Relaxed structures: P63mc CdSe(0001)A on R-3 NiTiO3(0001)

4 cells of CdSe(0001)A on 3 of NiTiO3(0001), with [1-210] along [10-10]; the film is strained by +0.4% and +0.4% in the plane and −0.3% along its normal. The learned potential PET-MAD placed the film on the substrate, for up to three pairs of terminations. DFT then relaxed up to 6 Å on each side of the interface, with the rest of the substrate held and the rest of the film rigid, and the same atoms of each slab alone.

The interface (28 Cd, 24 Ni, 72 O, 28 Se and 24 Ti atoms), relaxed in r2SCAN+rVV10:
176
Lattice="7.5276 4.3461 0 -7.5276 4.3461 0 0 0 56" pbc="T T F"
Ni -2.51 1.449 7.295
Ni 2.508 1.449 7.295
Ni -0.001 5.795 7.295
O -0.656 1.4 7.649
O -5.991 4.214 7.648
O -0.972 4.214 7.648
O 4.046 4.214 7.648
O -3.166 5.746 7.649
O 1.853 5.746 7.649
O -3.394 3.079 7.65
O 1.625 3.079 7.65
O -0.884 7.425 7.65
Ti -0.001 2.897 8.483
Ti 5.017 2.897 8.483
Ti 2.508 7.243 8.483
Ti 0 -0.001 8.987
Ti -2.51 4.346 8.987
Ti 2.509 4.346 8.987
O 0.718 1.51 9.855
O -1.56 2.97 9.858
O 3.458 2.97 9.858
O -4.175 4.214 9.857
O 0.843 4.214 9.857
O 5.862 4.214 9.857
O -1.791 5.856 9.855
O 3.227 5.856 9.855
O 0.949 7.316 9.858
Ni -2.51 1.449 10.818
Ni 2.508 1.449 10.818
Ni -0.001 5.796 10.818
Ni -5.019 2.898 11.343
Ni -0.001 2.898 11.343
Ni 5.018 2.898 11.343
O -0.968 1.392 12.285
O -3.231 2.812 12.285
O 1.787 2.812 12.285
O -5.838 4.488 12.285
O -0.819 4.488 12.285
O 4.199 4.488 12.285
O -3.477 5.738 12.285
O 1.541 5.738 12.285
O -0.722 7.158 12.285
Ti 0 0 13.08
Ti -2.509 4.346 13.08
Ti 2.509 4.346 13.08
Ti -2.509 1.449 13.697
Ti 2.509 1.449 13.697
Ti 0 5.795 13.697
O 0.819 1.306 14.491
O -1.788 2.983 14.491
O 3.231 2.983 14.491
O -4.05 4.403 14.491
O 0.968 4.402 14.491
O 5.986 4.402 14.491
O -1.69 5.653 14.491
O 3.329 5.652 14.491
O 0.722 7.329 14.491
Ni -5.018 2.897 15.438
Ni 0 2.897 15.438
Ni 5.018 2.897 15.438
Ni 0 0 15.891
Ni -2.509 4.346 15.891
Ni 2.509 4.346 15.891
O -0.819 1.591 16.838
O -3.477 2.841 16.838
O 1.541 2.841 16.838
O -5.74 4.26 16.838
O -0.722 4.26 16.838
O 4.297 4.26 16.838
O -3.329 5.937 16.838
O 1.69 5.937 16.838
O -0.968 7.187 16.838
Ti -2.509 1.449 17.633
Ti 2.509 1.449 17.633
Ti 0 5.795 17.633
Ti -5.018 2.897 18.249
Ti 0 2.897 18.249
Ti 5.018 2.897 18.249
O 0.968 1.505 19.044
O -1.69 2.755 19.044
O 3.329 2.755 19.044
O -4.297 4.432 19.044
O 0.722 4.432 19.044
O 5.74 4.432 19.044
O -1.541 5.851 19.044
O 3.477 5.851 19.044
O 0.819 7.101 19.044
Ni -2.491 4.344 20.017
Ni 2.502 4.362 20.017
Ni -0.01 8.677 20.017
Ni -2.509 1.448 20.346
Ni 2.509 1.448 20.462
Ni 0 5.794 20.466
O 1.67 3.059 21.383
O -5.994 4.262 21.384
O -0.961 4.259 21.4
O -3.204 5.715 21.384
O 1.81 5.73 21.401
O -0.849 7.394 21.4
O -0.831 1.398 21.522
O -3.305 2.926 21.523
O 4.136 4.366 21.522
Ti 0.039 2.97 22.339
Ti -2.466 7.172 22.339
Ti 2.426 7.24 22.34
Ti 0.038 0.045 22.81
Ti 2.53 4.289 22.81
Ti -2.568 4.355 22.811
Ni 5.018 5.794 22.886
O 0.822 1.517 23.532
O 3.412 2.874 23.532
O -4.234 4.299 23.534
O 0.844 4.246 23.579
O -1.762 5.837 23.579
O 0.917 7.298 23.58
O -1.564 3.015 23.68
O 5.903 4.191 23.68
O 3.188 5.828 23.68
Ni -0.001 5.793 24.341
Ni 2.508 1.449 24.544
Cd -1.293 3.329 25.99
Cd 6.043 3.794 25.991
Cd 2.763 5.898 25.991
Se 0.267 1.33 26.554
Se 3.532 3.45 26.554
Se -3.797 3.891 26.557
Se -0.004 5.788 26.676
Cd 0.053 1.406 29.173
Cd 3.711 3.585 29.173
Cd -3.756 3.672 29.175
Cd 0.003 5.786 29.447
Se -1.25 3.564 30.088
Se 6.228 3.634 30.088
Se -5.018 5.785 30.144
Se 2.551 5.812 30.088
Cd -1.26 3.614 32.749
Cd -5.024 5.787 32.749
Cd 2.504 5.787 32.749
Cd -1.26 7.96 32.749
Se -0.006 1.441 33.606
Se -3.77 3.614 33.606
Se 3.757 3.614 33.606
Se -0.006 5.787 33.606
Cd -0.006 1.443 36.263
Cd -3.769 3.616 36.263
Cd 3.758 3.616 36.263
Cd -0.006 5.789 36.263
Se -1.261 3.617 37.118
Se -5.024 5.79 37.118
Se 2.503 5.79 37.118
Se -1.261 7.963 37.118
Cd -1.26 3.614 39.776
Cd -5.024 5.787 39.776
Cd 2.504 5.787 39.776
Cd -1.26 7.96 39.776
Se -0.006 1.441 40.633
Se -3.77 3.614 40.633
Se 3.757 3.614 40.633
Se -0.006 5.787 40.633
Cd -0.006 1.443 43.289
Cd -3.769 3.616 43.289
Cd 3.758 3.616 43.289
Cd -0.006 5.789 43.289
Se 2.494 1.442 44.078
Se -1.256 3.608 44.077
Se 6.272 3.623 44.077
Se 2.502 5.789 44.284
Cd 2.297 1.448 46.7
Cd -1.155 3.432 46.7
Cd 6.387 3.788 46.7
Cd 2.496 5.771 47.001
Se 3.82 3.527 47.661
Se -3.723 3.697 47.655
Se -0.115 5.785 47.669
Se -0.003 1.44 47.888
Cd -2.527 5.78 48.674

The strained slab of P63mc CdSe(0001)A alone (28 Cd and 28 Se atoms), relaxed in r2SCAN+rVV10:
56
Lattice="7.5276 4.3461 0 -7.5276 4.3461 0 0 0 35.84" pbc="T T F"
Se 0.249 1.445 6.856
Se 3.635 3.414 6.855
Cd -1.352 3.454 6.874
Se -3.893 3.82 6.858
Cd 6.176 3.781 6.873
Se -0.012 5.79 6.894
Cd 2.677 5.79 6.876
Cd 0.058 1.44 9.492
Cd 3.738 3.567 9.493
Cd -3.789 3.659 9.496
Cd 0 5.788 9.576
Se -1.265 3.595 10.394
Se 6.261 3.633 10.394
Se 2.529 5.786 10.395
Se -5.017 5.787 10.455
Cd -1.252 3.617 13.055
Cd -5.015 5.79 13.055
Cd 2.512 5.79 13.055
Cd -1.252 7.963 13.055
Se 0.002 1.444 13.912
Se -3.761 3.617 13.912
Se 3.766 3.617 13.912
Se 0.002 5.79 13.912
Cd 0.003 1.446 16.569
Cd -3.761 3.619 16.569
Cd 3.767 3.619 16.569
Cd 0.003 5.792 16.569
Se -1.252 3.62 17.425
Se -5.016 5.793 17.425
Se 2.512 5.793 17.425
Se -1.252 7.966 17.425
Cd -1.252 3.617 20.082
Cd -5.015 5.79 20.082
Cd 2.512 5.79 20.082
Cd -1.252 7.963 20.082
Se 0.002 1.444 20.939
Se -3.761 3.617 20.939
Se 3.766 3.617 20.939
Se 0.002 5.79 20.939
Cd 0.003 1.446 23.596
Cd -3.761 3.619 23.596
Cd 3.767 3.619 23.596
Cd 0.003 5.792 23.596
Se 2.503 1.445 24.385
Se -1.248 3.611 24.383
Se 6.281 3.626 24.384
Se 2.51 5.792 24.59
Cd 2.306 1.451 27.007
Cd -1.146 3.435 27.006
Cd 6.396 3.792 27.007
Cd 2.505 5.774 27.308
Se 3.829 3.53 27.968
Se -3.714 3.7 27.961
Se -0.107 5.788 27.975
Se 0.005 1.443 28.194
Cd -2.518 5.783 28.981

The interface (28 Cd, 24 Ni, 72 O, 28 Se and 24 Ti atoms), relaxed in r2SCAN+rVV10:
176
Lattice="7.5276 4.3461 0 -7.5276 4.3461 0 0 0 57.6" pbc="T T F"
Ni -2.51 1.449 7.144
Ni 2.508 1.449 7.144
Ni -0.001 5.795 7.144
O -0.656 1.4 7.498
O -3.394 3.079 7.499
O 1.625 3.079 7.499
O -5.991 4.214 7.497
O -0.972 4.214 7.497
O 4.046 4.214 7.497
O -3.166 5.746 7.498
O 1.853 5.746 7.498
O -0.884 7.425 7.499
Ti -0.001 2.897 8.332
Ti 5.017 2.897 8.332
Ti 2.508 7.243 8.332
Ti 0 -0.001 8.836
Ti -2.51 4.346 8.836
Ti 2.509 4.346 8.836
O 0.718 1.51 9.704
O -1.56 2.97 9.707
O 3.458 2.97 9.707
O -4.175 4.214 9.706
O 0.843 4.214 9.706
O 5.862 4.214 9.706
O -1.791 5.856 9.704
O 3.227 5.856 9.704
O 0.949 7.316 9.707
Ni -2.51 1.449 10.667
Ni 2.508 1.449 10.667
Ni -0.001 5.796 10.667
Ni -5.019 2.898 11.192
Ni -0.001 2.898 11.192
Ni 5.018 2.898 11.192
O -0.968 1.392 12.134
O -3.231 2.812 12.134
O 1.787 2.812 12.134
O -5.838 4.488 12.134
O -0.819 4.488 12.134
O 4.199 4.488 12.134
O -3.477 5.738 12.134
O 1.541 5.738 12.134
O -0.722 7.158 12.134
Ti 0 0 12.929
Ti -2.509 4.346 12.929
Ti 2.509 4.346 12.929
Ti -2.509 1.449 13.546
Ti 2.509 1.449 13.546
Ti 0 5.795 13.546
O 0.819 1.306 14.34
O -1.788 2.983 14.34
O 3.231 2.983 14.34
O -4.05 4.403 14.34
O 0.968 4.402 14.34
O 5.986 4.402 14.34
O -1.69 5.653 14.34
O 3.329 5.652 14.34
O 0.722 7.329 14.34
Ni -5.018 2.897 15.287
Ni 0 2.897 15.287
Ni 5.018 2.897 15.287
Ni 0 0 15.74
Ni -2.509 4.346 15.74
Ni 2.509 4.346 15.74
O -0.819 1.591 16.687
O -3.477 2.841 16.687
O 1.541 2.841 16.687
O -5.74 4.26 16.687
O -0.722 4.26 16.687
O 4.297 4.26 16.687
O -3.329 5.937 16.687
O 1.69 5.937 16.687
O -0.968 7.187 16.687
Ti -2.509 1.449 17.482
Ti 2.509 1.449 17.482
Ti 0 5.795 17.482
Ti -5.018 2.897 18.098
Ti 0 2.897 18.098
Ti 5.018 2.897 18.098
O 0.968 1.505 18.893
O -1.69 2.755 18.893
O 3.329 2.755 18.893
O -4.297 4.432 18.893
O 0.722 4.432 18.893
O 5.74 4.432 18.893
O -1.541 5.851 18.893
O 3.477 5.851 18.893
O 0.819 7.101 18.893
Ni -0.002 0.003 19.851
Ni -2.511 4.343 19.851
Ni 2.513 4.346 19.851
Ni -2.509 1.449 20.295
Ni 2.509 1.449 20.291
Ni 0 5.795 20.296
O -0.956 4.27 21.249
O 1.798 5.729 21.249
O -0.843 7.385 21.249
O -0.722 1.384 21.263
O -3.348 3.029 21.263
O 1.674 3.027 21.26
O -5.967 4.282 21.261
O 4.069 4.279 21.263
O -3.234 5.729 21.26
Ti 0 2.905 22.124
Ti -2.503 7.239 22.124
Ti 2.502 7.24 22.125
Ti 2.497 4.347 22.628
Ti -2.503 4.355 22.627
Ti 0.005 8.681 22.628
O 0.838 4.24 23.42
O -1.765 5.845 23.419
O 0.927 7.299 23.42
O 0.718 1.498 23.464
O -1.568 2.979 23.465
O 3.447 2.975 23.464
O -4.165 4.22 23.464
O 5.873 4.214 23.465
O 3.222 5.845 23.465
Ni -2.509 1.448 23.862
Ni 2.509 1.449 23.883
Ni -0.001 5.794 24.089
Se 0.049 5.845 26.594
Cd 1.186 3.849 28.098
Cd -2.246 5.844 28.095
Cd 1.196 7.834 28.1
Se 2.561 1.497 28.727
Cd -2.477 1.493 29.162
Se -1.205 3.68 29.31
Se 6.33 3.655 29.311
Se 2.523 5.838 29.322
Cd 2.561 1.491 31.56
Cd -1.191 3.687 31.934
Cd 2.534 5.837 31.944
Cd -1.191 7.987 31.935
Se -2.461 1.491 32.706
Se -6.225 3.664 32.706
Se 1.303 3.664 32.706
Se -2.461 5.837 32.706
Cd -2.46 1.488 35.364
Cd -6.224 3.661 35.364
Cd 1.303 3.661 35.364
Cd -2.46 5.834 35.364
Se 2.557 1.488 36.221
Se -1.206 3.661 36.221
Se 6.321 3.661 36.221
Se 2.557 5.834 36.221
Cd 2.558 1.49 38.877
Cd -1.206 3.664 38.877
Cd 6.322 3.663 38.877
Cd 2.558 5.837 38.877
Se -2.461 1.491 39.733
Se -6.225 3.664 39.733
Se 1.303 3.664 39.733
Se -2.461 5.837 39.733
Cd -2.46 1.488 42.391
Cd -6.224 3.661 42.391
Cd 1.303 3.661 42.391
Cd -2.46 5.834 42.391
Se 2.557 1.488 43.247
Se -1.206 3.661 43.247
Se 6.321 3.661 43.247
Se 2.557 5.834 43.247
Cd 2.553 1.488 45.899
Cd -1.208 3.662 45.905
Cd 6.322 3.663 45.898
Cd 2.553 5.84 45.898
Se -6.228 3.664 46.704
Se -2.464 1.49 46.774
Se 1.299 3.663 46.776
Se -2.464 5.835 46.773
Cd -6.228 3.663 49.365
Cd 1.812 3.659 49.37
Cd 4.809 5.391 49.369
Cd -2.718 6.276 49.366
Se -5.002 5.777 50.436
Se 2.521 5.89 50.433
Se -1.145 8.005 50.438

The strained slab of P63mc CdSe(0001)A alone (28 Cd and 28 Se atoms), relaxed in r2SCAN+rVV10:
56
Lattice="7.5276 4.3461 0 -7.5276 4.3461 0 0 0 38.4" pbc="T T F"
Se 0.042 5.835 7.242
Cd 1.163 3.891 8.806
Cd -2.2 5.835 8.804
Cd 1.165 7.779 8.807
Se 2.556 1.488 9.415
Cd -2.473 1.488 9.922
Se -1.205 3.672 10.034
Se 6.324 3.652 10.034
Se 2.531 5.834 10.044
Cd 2.56 1.488 12.227
Cd -1.191 3.686 12.654
Cd 2.528 5.833 12.662
Cd -1.191 7.98 12.654
Se -2.462 1.487 13.414
Se -6.226 3.66 13.414
Se 1.301 3.66 13.414
Se -2.462 5.833 13.414
Cd -2.462 1.484 16.072
Cd -6.226 3.658 16.072
Cd 1.302 3.658 16.072
Cd -2.462 5.831 16.072
Se 2.556 1.485 16.928
Se -1.208 3.658 16.928
Se 6.319 3.658 16.928
Se 2.556 5.831 16.928
Cd 2.556 1.487 19.585
Cd -1.208 3.66 19.585
Cd 6.32 3.66 19.585
Cd 2.556 5.833 19.585
Se -2.462 1.487 20.441
Se -6.226 3.66 20.441
Se 1.301 3.66 20.441
Se -2.462 5.833 20.441
Cd -2.462 1.484 23.098
Cd -6.226 3.658 23.098
Cd 1.302 3.658 23.098
Cd -2.462 5.831 23.098
Se 2.556 1.485 23.955
Se -1.208 3.658 23.955
Se 6.319 3.658 23.955
Se 2.556 5.831 23.955
Cd 2.551 1.484 26.606
Cd -1.21 3.659 26.613
Cd 6.321 3.66 26.606
Cd 2.551 5.836 26.606
Se -6.229 3.66 27.412
Se -2.466 1.486 27.482
Se 1.298 3.659 27.484
Se -2.465 5.831 27.481
Cd -6.23 3.659 30.072
Cd 1.81 3.655 30.078
Cd 4.808 5.388 30.076
Cd -2.719 6.272 30.074
Se -5.003 5.774 31.144
Se 2.519 5.886 31.141
Se -1.147 8.002 31.146
